Relaxed structures from a DFT study of BCl3 adsorbed on fluorinated rutile SnO2(110), with 4.7 terminal F and 4.7 bridging F per nm²

They can include metastable forms and reference structures, such as a clean host or a free molecule. Learned potentials proposed many of the starting structures, and made any amorphous part.

A slab (BCl3F24O84Sn48), relaxed in r2SCAN+rVV10 with the first 78 atoms held:
160
Lattice="11.7086 0 0 4.0184 10.9974 0 0 0 35" pbc="T T F"
F 2.622 1.834 5.001
F 5.241 3.667 5.001
F 7.865 5.499 5.001
F 10.487 7.33 5.001
F 13.108 9.16 5.001
F 4.019 10.996 5
F 7.162 0.92 5.77
F 9.783 2.751 5.77
F 12.404 4.586 5.769
F 3.317 6.419 5.77
F 5.939 8.251 5.77
F 8.559 10.085 5.769
Sn 11.705 0.003 6.897
Sn 2.618 1.837 6.897
Sn 5.239 3.67 6.898
Sn 7.86 5.502 6.898
Sn 10.481 7.336 6.897
Sn 13.102 9.168 6.897
O 9.626 0.186 7.003
O 4.697 1.655 7.011
O 12.247 2.019 7.004
O 7.318 3.487 7.01
O 3.159 3.853 7.006
O 9.939 5.321 7.011
O 5.781 5.686 7.006
O 12.559 7.154 7.012
O 8.402 7.519 7.005
O 3.473 8.987 7.01
O 11.023 9.352 7.005
O 6.094 10.82 7.011
Sn 5.851 0.004 7.1
Sn 8.472 1.837 7.101
Sn 11.093 3.67 7.098
Sn 13.714 5.503 7.1
Sn 4.627 7.336 7.1
Sn 7.248 9.169 7.099
O 7.161 0.921 8.353
O 9.782 2.755 8.352
O 12.402 4.587 8.352
O 3.316 6.42 8.352
O 5.937 8.254 8.352
O 8.558 10.087 8.352
O 11.704 0.006 8.982
O 2.617 1.838 8.983
O 5.239 3.671 8.984
O 7.86 5.503 8.984
O 10.481 7.336 8.983
O 13.102 9.17 8.983
Sn 1.308 0.92 10.277
Sn 3.929 2.753 10.277
Sn 6.55 4.586 10.278
Sn 9.171 6.419 10.278
Sn 11.792 8.252 10.277
Sn 14.413 10.085 10.277
O 9.217 0.771 10.363
Sn 7.162 0.921 10.416
O 5.106 1.071 10.364
O 11.839 2.604 10.364
Sn 9.783 2.753 10.415
O 7.727 2.903 10.363
O 2.751 4.437 10.364
Sn 12.404 4.586 10.414
O 10.348 4.736 10.364
O 5.373 6.27 10.362
Sn 3.317 6.42 10.415
O 12.969 6.569 10.362
O 7.994 8.103 10.363
Sn 5.938 8.252 10.415
O 3.882 8.402 10.363
O 10.614 9.936 10.362
Sn 8.559 10.085 10.415
O 6.503 10.235 10.362
O 11.706 0.004 11.594
O 2.618 1.837 11.595
O 5.239 3.671 11.595
O 7.86 5.504 11.595
O 10.482 7.336 11.595
O 13.102 9.169 11.594
O 7.162 0.918 12.454
O 9.784 2.751 12.453
O 12.406 4.585 12.453
O 3.317 6.419 12.453
O 5.938 8.252 12.453
O 8.56 10.084 12.453
Sn 11.706 0.003 13.632
Sn 2.619 1.836 13.631
Sn 5.241 3.67 13.633
Sn 7.861 5.502 13.635
Sn 10.482 7.334 13.633
Sn 13.103 9.168 13.631
O 9.65 0.153 13.685
O 4.675 1.687 13.684
O 12.271 1.986 13.685
O 7.296 3.519 13.68
O 3.184 3.819 13.688
O 9.917 5.352 13.68
O 5.805 5.652 13.686
O 12.538 7.186 13.683
O 8.426 7.484 13.686
O 3.45 9.019 13.682
O 11.047 9.317 13.688
O 6.072 10.851 13.682
Sn 5.851 0.004 13.772
Sn 8.472 1.836 13.769
Sn 11.094 3.67 13.768
Sn 13.715 5.502 13.771
Sn 4.628 7.335 13.771
Sn 7.249 9.168 13.771
O 7.162 0.924 15.065
O 9.781 2.757 15.062
O 12.401 4.588 15.065
O 3.315 6.421 15.064
O 5.938 8.253 15.065
O 8.558 10.087 15.065
O 0 0 15.694
O 2.62 1.831 15.694
O 5.248 3.664 15.696
O 7.867 5.493 15.697
O 10.484 7.325 15.696
O 13.108 9.165 15.693
Sn 1.31 0.916 16.947
Sn 3.929 2.75 16.943
Sn 11.795 8.25 16.942
Sn 14.417 10.081 16.947
O 9.245 0.736 17.034
O 5.087 1.101 17.046
O 11.863 2.566 17.034
O 2.776 4.401 17.03
Sn 6.551 4.583 16.955
O 5.394 6.233 17.036
Sn 9.173 6.417 16.955
O 12.946 6.597 17.046
O 8.021 8.07 17.036
O 3.861 8.431 17.044
O 10.64 9.9 17.031
O 6.482 10.264 17.045
Sn 9.787 2.748 17.144
O 7.711 2.933 17.06
O 10.325 4.762 17.06
Sn 7.165 0.916 17.151
Sn 12.407 4.582 17.15
Sn 3.318 6.416 17.15
Sn 5.941 8.247 17.152
Sn 8.562 10.083 17.151
F 11.706 0.003 18.278
F 2.619 1.836 18.275
F 5.227 3.667 18.276
F 7.843 5.527 18.266
F 10.488 7.346 18.276
F 13.104 9.168 18.275
F 7.182 0.887 19.048
F 12.428 4.557 19.048
F 3.318 6.41 19.048
F 5.941 8.246 19.049
F 8.568 10.081 19.048
F 9.816 2.707 19.05
Cl 7.24 3.748 20.78
Cl 9.721 5.484 20.783
B 8.902 4.014 21.255
Cl 9.699 2.872 22.285

A slab (BCl3F24O84Sn48), relaxed in r2SCAN+rVV10 with the first 78 atoms held:
160
Lattice="11.7086 0 0 4.0184 10.9974 0 0 0 35" pbc="T T F"
F 2.622 1.834 5.001
F 5.241 3.667 5.001
F 7.865 5.499 5.001
F 10.487 7.33 5.001
F 13.108 9.16 5.001
F 4.019 10.996 5
F 7.162 0.92 5.77
F 9.783 2.751 5.77
F 12.404 4.586 5.769
F 3.317 6.419 5.77
F 5.939 8.251 5.77
F 8.559 10.085 5.769
Sn 11.705 0.003 6.897
Sn 2.618 1.837 6.897
Sn 5.239 3.67 6.898
Sn 7.86 5.502 6.898
Sn 10.481 7.336 6.897
Sn 13.102 9.168 6.897
O 9.626 0.186 7.003
O 4.697 1.655 7.011
O 12.247 2.019 7.004
O 7.318 3.487 7.01
O 3.159 3.853 7.006
O 9.939 5.321 7.011
O 5.781 5.686 7.006
O 12.559 7.154 7.012
O 8.402 7.519 7.005
O 3.473 8.987 7.01
O 11.023 9.352 7.005
O 6.094 10.82 7.011
Sn 5.851 0.004 7.1
Sn 8.472 1.837 7.101
Sn 11.093 3.67 7.098
Sn 13.714 5.503 7.1
Sn 4.627 7.336 7.1
Sn 7.248 9.169 7.099
O 7.161 0.921 8.353
O 9.782 2.755 8.352
O 12.402 4.587 8.352
O 3.316 6.42 8.352
O 5.937 8.254 8.352
O 8.558 10.087 8.352
O 11.704 0.006 8.982
O 2.617 1.838 8.983
O 5.239 3.671 8.984
O 7.86 5.503 8.984
O 10.481 7.336 8.983
O 13.102 9.17 8.983
Sn 1.308 0.92 10.277
Sn 3.929 2.753 10.277
Sn 6.55 4.586 10.278
Sn 9.171 6.419 10.278
Sn 11.792 8.252 10.277
Sn 14.413 10.085 10.277
O 9.217 0.771 10.363
Sn 7.162 0.921 10.416
O 5.106 1.071 10.364
O 11.839 2.604 10.364
Sn 9.783 2.753 10.415
O 7.727 2.903 10.363
O 2.751 4.437 10.364
Sn 12.404 4.586 10.414
O 10.348 4.736 10.364
O 5.373 6.27 10.362
Sn 3.317 6.42 10.415
O 12.969 6.569 10.362
O 7.994 8.103 10.363
Sn 5.938 8.252 10.415
O 3.882 8.402 10.363
O 10.614 9.936 10.362
Sn 8.559 10.085 10.415
O 6.503 10.235 10.362
O 11.706 0.004 11.594
O 2.618 1.837 11.595
O 5.239 3.671 11.595
O 7.86 5.504 11.595
O 10.482 7.336 11.595
O 13.102 9.169 11.594
O 7.16 0.923 12.453
O 9.782 2.757 12.453
O 12.403 4.588 12.453
O 3.316 6.421 12.454
O 5.937 8.254 12.454
O 8.556 10.087 12.454
Sn 11.704 0.006 13.633
Sn 2.617 1.839 13.631
Sn 5.238 3.672 13.632
Sn 7.859 5.505 13.632
Sn 10.481 7.338 13.633
Sn 13.101 9.171 13.634
O 9.648 0.156 13.679
O 4.673 1.689 13.687
O 12.27 1.988 13.683
O 7.294 3.522 13.686
O 3.183 3.821 13.683
O 9.915 5.356 13.689
O 5.803 5.654 13.683
O 12.537 7.188 13.687
O 8.425 7.487 13.684
O 3.449 9.021 13.686
O 11.045 9.32 13.68
O 6.07 10.854 13.689
Sn 5.85 0.005 13.769
Sn 8.472 1.839 13.769
Sn 11.093 3.672 13.772
Sn 13.714 5.505 13.771
Sn 4.626 7.338 13.772
Sn 7.247 9.17 13.772
O 7.163 0.92 15.064
O 9.783 2.751 15.066
O 12.405 4.584 15.065
O 3.317 6.42 15.066
O 5.939 8.25 15.065
O 8.561 10.085 15.066
O 11.696 0.012 15.696
O 2.615 1.845 15.694
O 5.236 3.675 15.695
O 7.854 5.508 15.694
O 10.477 7.348 15.696
O 13.095 9.179 15.696
Sn 1.306 0.925 16.942
Sn 3.925 2.759 16.948
Sn 6.546 4.591 16.948
Sn 9.168 6.422 16.943
O 5.081 1.108 17.036
O 11.858 2.574 17.048
O 7.7 2.94 17.036
O 2.772 4.409 17.047
O 10.323 4.772 17.03
O 5.392 6.241 17.047
O 12.942 6.603 17.035
O 8.015 8.075 17.048
Sn 11.789 8.256 16.955
O 3.86 8.439 17.035
Sn 14.411 10.089 16.955
O 6.478 10.271 17.03
O 9.234 0.742 17.058
Sn 7.156 0.928 17.145
O 10.636 9.911 17.058
Sn 9.78 2.759 17.151
Sn 12.401 4.59 17.151
Sn 3.312 6.426 17.152
Sn 5.936 8.257 17.152
Sn 8.555 10.09 17.152
F 0.009 0.007 18.275
F 2.618 1.838 18.275
F 5.239 3.67 18.278
F 7.859 5.504 18.275
F 10.475 7.325 18.276
F 13.12 9.144 18.265
F 9.763 2.787 19.049
F 12.394 4.594 19.049
F 3.31 6.429 19.049
F 5.933 8.265 19.049
F 8.534 10.115 19.049
F 7.129 0.966 19.051
Cl 11.244 9.187 20.768
Cl 13.724 10.926 20.766
B 12.065 10.655 21.243
Cl 7.25 0.794 22.279

A slab (BCl3F24O84Sn48), relaxed in r2SCAN+rVV10 with the first 78 atoms held:
160
Lattice="11.7086 0 0 4.0184 10.9974 0 0 0 35" pbc="T T F"
F 2.622 1.834 5.001
F 5.241 3.667 5.001
F 7.865 5.499 5.001
F 10.487 7.33 5.001
F 13.108 9.16 5.001
F 4.019 10.996 5
F 7.162 0.92 5.77
F 9.783 2.751 5.77
F 12.404 4.586 5.769
F 3.317 6.419 5.77
F 5.939 8.251 5.77
F 8.559 10.085 5.769
Sn 11.705 0.003 6.897
Sn 2.618 1.837 6.897
Sn 5.239 3.67 6.898
Sn 7.86 5.502 6.898
Sn 10.481 7.336 6.897
Sn 13.102 9.168 6.897
O 9.626 0.186 7.003
O 4.697 1.655 7.011
O 12.247 2.019 7.004
O 7.318 3.487 7.01
O 3.159 3.853 7.006
O 9.939 5.321 7.011
O 5.781 5.686 7.006
O 12.559 7.154 7.012
O 8.402 7.519 7.005
O 3.473 8.987 7.01
O 11.023 9.352 7.005
O 6.094 10.82 7.011
Sn 5.851 0.004 7.1
Sn 8.472 1.837 7.101
Sn 11.093 3.67 7.098
Sn 13.714 5.503 7.1
Sn 4.627 7.336 7.1
Sn 7.248 9.169 7.099
O 7.161 0.921 8.353
O 9.782 2.755 8.352
O 12.402 4.587 8.352
O 3.316 6.42 8.352
O 5.937 8.254 8.352
O 8.558 10.087 8.352
O 11.704 0.006 8.982
O 2.617 1.838 8.983
O 5.239 3.671 8.984
O 7.86 5.503 8.984
O 10.481 7.336 8.983
O 13.102 9.17 8.983
Sn 1.308 0.92 10.277
Sn 3.929 2.753 10.277
Sn 6.55 4.586 10.278
Sn 9.171 6.419 10.278
Sn 11.792 8.252 10.277
Sn 14.413 10.085 10.277
O 9.217 0.771 10.363
Sn 7.162 0.921 10.416
O 5.106 1.071 10.364
O 11.839 2.604 10.364
Sn 9.783 2.753 10.415
O 7.727 2.903 10.363
O 2.751 4.437 10.364
Sn 12.404 4.586 10.414
O 10.348 4.736 10.364
O 5.373 6.27 10.362
Sn 3.317 6.42 10.415
O 12.969 6.569 10.362
O 7.994 8.103 10.363
Sn 5.938 8.252 10.415
O 3.882 8.402 10.363
O 10.614 9.936 10.362
Sn 8.559 10.085 10.415
O 6.503 10.235 10.362
O 11.706 0.004 11.594
O 2.618 1.837 11.595
O 5.239 3.671 11.595
O 7.86 5.504 11.595
O 10.482 7.336 11.595
O 13.102 9.169 11.594
O 7.162 0.92 12.459
O 9.78 2.75 12.455
O 12.405 4.587 12.452
O 3.317 6.42 12.453
O 5.937 8.252 12.452
O 8.563 10.088 12.455
Sn 11.705 0.005 13.631
Sn 2.618 1.836 13.63
Sn 5.24 3.67 13.632
Sn 7.861 5.503 13.631
Sn 10.482 7.336 13.631
Sn 13.103 9.169 13.631
O 9.649 0.153 13.687
O 4.674 1.688 13.686
O 12.271 1.986 13.683
O 7.296 3.521 13.684
O 3.183 3.819 13.685
O 9.917 5.354 13.682
O 5.805 5.653 13.683
O 12.538 7.187 13.684
O 8.426 7.485 13.684
O 3.45 9.02 13.684
O 11.047 9.319 13.688
O 6.071 10.852 13.682
Sn 5.855 0.007 13.782
Sn 8.469 1.835 13.782
Sn 11.093 3.67 13.766
Sn 13.715 5.503 13.771
Sn 4.627 7.336 13.771
Sn 7.249 9.169 13.766
O 7.162 0.922 15.088
O 9.785 2.756 15.064
O 12.403 4.587 15.063
O 3.316 6.42 15.065
O 5.938 8.253 15.063
O 8.556 10.084 15.063
O 11.706 0.003 15.693
O 2.616 1.834 15.691
O 5.242 3.672 15.69
O 7.863 5.502 15.693
O 10.483 7.335 15.693
O 13.104 9.167 15.694
Sn 1.307 0.92 16.946
Sn 3.926 2.753 16.938
Sn 6.552 4.589 16.947
Sn 9.172 6.42 16.944
Sn 11.793 8.251 16.944
Sn 14.415 10.084 16.943
O 9.246 0.74 17.038
O 5.078 1.1 17.039
O 11.865 2.571 17.038
O 7.709 2.939 17.043
O 2.774 4.404 17.035
O 10.329 4.771 17.04
O 5.397 6.238 17.04
O 12.948 6.602 17.046
O 8.016 8.069 17.036
O 3.858 8.433 17.044
O 10.634 9.899 17.038
O 6.477 10.266 17.039
Sn 9.788 2.757 17.145
Sn 12.406 4.586 17.149
Sn 5.938 8.251 17.149
Sn 8.555 10.082 17.144
Sn 7.161 0.921 17.197
Sn 3.318 6.417 17.152
F 11.704 0.004 18.277
F 2.616 1.836 18.273
F 5.234 3.668 18.251
F 7.867 5.511 18.272
F 10.482 7.337 18.276
F 13.102 9.17 18.276
F 9.807 2.766 19.045
F 12.413 4.58 19.048
F 3.323 6.41 19.05
F 5.936 8.252 19.048
F 8.535 10.072 19.043
Cl 7.171 0.902 19.516
F 6.596 4.213 20.485
Cl 4.314 3.028 21.129
B 5.998 3.425 21.355
Cl 6.896 2.835 22.717

A slab (BCl3F24O84Sn48), relaxed in r2SCAN+rVV10 with the first 78 atoms held:
160
Lattice="11.7086 0 0 4.0184 10.9974 0 0 0 35" pbc="T T F"
F 2.622 1.834 5.001
F 5.241 3.667 5.001
F 7.865 5.499 5.001
F 10.487 7.33 5.001
F 13.108 9.16 5.001
F 4.019 10.996 5
F 7.162 0.92 5.77
F 9.783 2.751 5.77
F 12.404 4.586 5.769
F 3.317 6.419 5.77
F 5.939 8.251 5.77
F 8.559 10.085 5.769
Sn 11.705 0.003 6.897
Sn 2.618 1.837 6.897
Sn 5.239 3.67 6.898
Sn 7.86 5.502 6.898
Sn 10.481 7.336 6.897
Sn 13.102 9.168 6.897
O 9.626 0.186 7.003
O 4.697 1.655 7.011
O 12.247 2.019 7.004
O 7.318 3.487 7.01
O 3.159 3.853 7.006
O 9.939 5.321 7.011
O 5.781 5.686 7.006
O 12.559 7.154 7.012
O 8.402 7.519 7.005
O 3.473 8.987 7.01
O 11.023 9.352 7.005
O 6.094 10.82 7.011
Sn 5.851 0.004 7.1
Sn 8.472 1.837 7.101
Sn 11.093 3.67 7.098
Sn 13.714 5.503 7.1
Sn 4.627 7.336 7.1
Sn 7.248 9.169 7.099
O 7.161 0.921 8.353
O 9.782 2.755 8.352
O 12.402 4.587 8.352
O 3.316 6.42 8.352
O 5.937 8.254 8.352
O 8.558 10.087 8.352
O 11.704 0.006 8.982
O 2.617 1.838 8.983
O 5.239 3.671 8.984
O 7.86 5.503 8.984
O 10.481 7.336 8.983
O 13.102 9.17 8.983
Sn 1.308 0.92 10.277
Sn 3.929 2.753 10.277
Sn 6.55 4.586 10.278
Sn 9.171 6.419 10.278
Sn 11.792 8.252 10.277
Sn 14.413 10.085 10.277
O 9.217 0.771 10.363
Sn 7.162 0.921 10.416
O 5.106 1.071 10.364
O 11.839 2.604 10.364
Sn 9.783 2.753 10.415
O 7.727 2.903 10.363
O 2.751 4.437 10.364
Sn 12.404 4.586 10.414
O 10.348 4.736 10.364
O 5.373 6.27 10.362
Sn 3.317 6.42 10.415
O 12.969 6.569 10.362
O 7.994 8.103 10.363
Sn 5.938 8.252 10.415
O 3.882 8.402 10.363
O 10.614 9.936 10.362
Sn 8.559 10.085 10.415
O 6.503 10.235 10.362
O 11.706 0.004 11.594
O 2.618 1.837 11.595
O 5.239 3.671 11.595
O 7.86 5.504 11.595
O 10.482 7.336 11.595
O 13.102 9.169 11.594
O 7.161 0.92 12.453
O 9.786 2.757 12.455
O 12.403 4.588 12.458
O 3.312 6.418 12.455
O 5.938 8.253 12.452
O 8.559 10.085 12.454
Sn 11.705 0.005 13.63
Sn 2.618 1.838 13.632
Sn 5.238 3.671 13.631
Sn 7.86 5.503 13.631
Sn 10.481 7.336 13.632
Sn 13.103 9.169 13.631
O 9.649 0.153 13.681
O 4.675 1.688 13.683
O 12.271 1.987 13.686
O 7.295 3.521 13.684
O 3.183 3.82 13.684
O 9.916 5.354 13.688
O 5.805 5.653 13.682
O 12.537 7.187 13.688
O 8.425 7.486 13.684
O 3.45 9.02 13.683
O 11.047 9.319 13.684
O 6.07 10.852 13.685
Sn 5.851 0.005 13.771
Sn 8.473 1.838 13.767
Sn 11.097 3.673 13.781
Sn 13.711 5.501 13.781
Sn 4.627 7.336 13.767
Sn 7.248 9.169 13.771
O 7.163 0.92 15.063
O 9.781 2.751 15.063
O 12.405 4.586 15.087
O 3.32 6.42 15.064
O 5.938 8.251 15.063
O 8.559 10.085 15.066
O 11.701 0.005 15.691
O 2.619 1.839 15.69
O 5.238 3.674 15.693
O 7.859 5.505 15.693
O 10.479 7.339 15.694
O 13.101 9.171 15.693
Sn 1.306 0.919 16.938
Sn 3.932 2.756 16.947
Sn 6.55 4.588 16.945
Sn 9.169 6.421 16.944
Sn 11.791 8.255 16.943
Sn 14.412 10.085 16.945
O 9.238 0.736 17.039
O 5.083 1.104 17.04
O 11.857 2.569 17.04
O 7.702 2.936 17.036
O 2.778 4.408 17.045
O 10.319 4.767 17.036
O 5.399 6.24 17.041
O 12.95 6.607 17.036
O 8.017 8.072 17.046
O 3.86 8.438 17.037
O 10.636 9.903 17.045
O 6.479 10.267 17.035
Sn 7.16 0.921 17.15
Sn 9.778 2.751 17.144
Sn 3.321 6.423 17.145
Sn 5.938 8.254 17.149
Sn 12.403 4.587 17.197
Sn 8.557 10.088 17.152
F 11.703 0.002 18.273
F 2.615 1.833 18.252
F 5.248 3.673 18.272
F 7.861 5.503 18.276
F 10.482 7.335 18.276
F 13.102 9.168 18.277
F 7.16 0.92 19.048
F 9.761 2.737 19.043
F 3.335 6.439 19.044
F 5.935 8.264 19.048
F 8.553 10.094 19.05
Cl 12.384 4.609 19.515
F 3.574 2.949 20.49
Cl 1.666 1.224 21.129
B 2.624 2.664 21.356
Cl 2.378 3.713 22.716
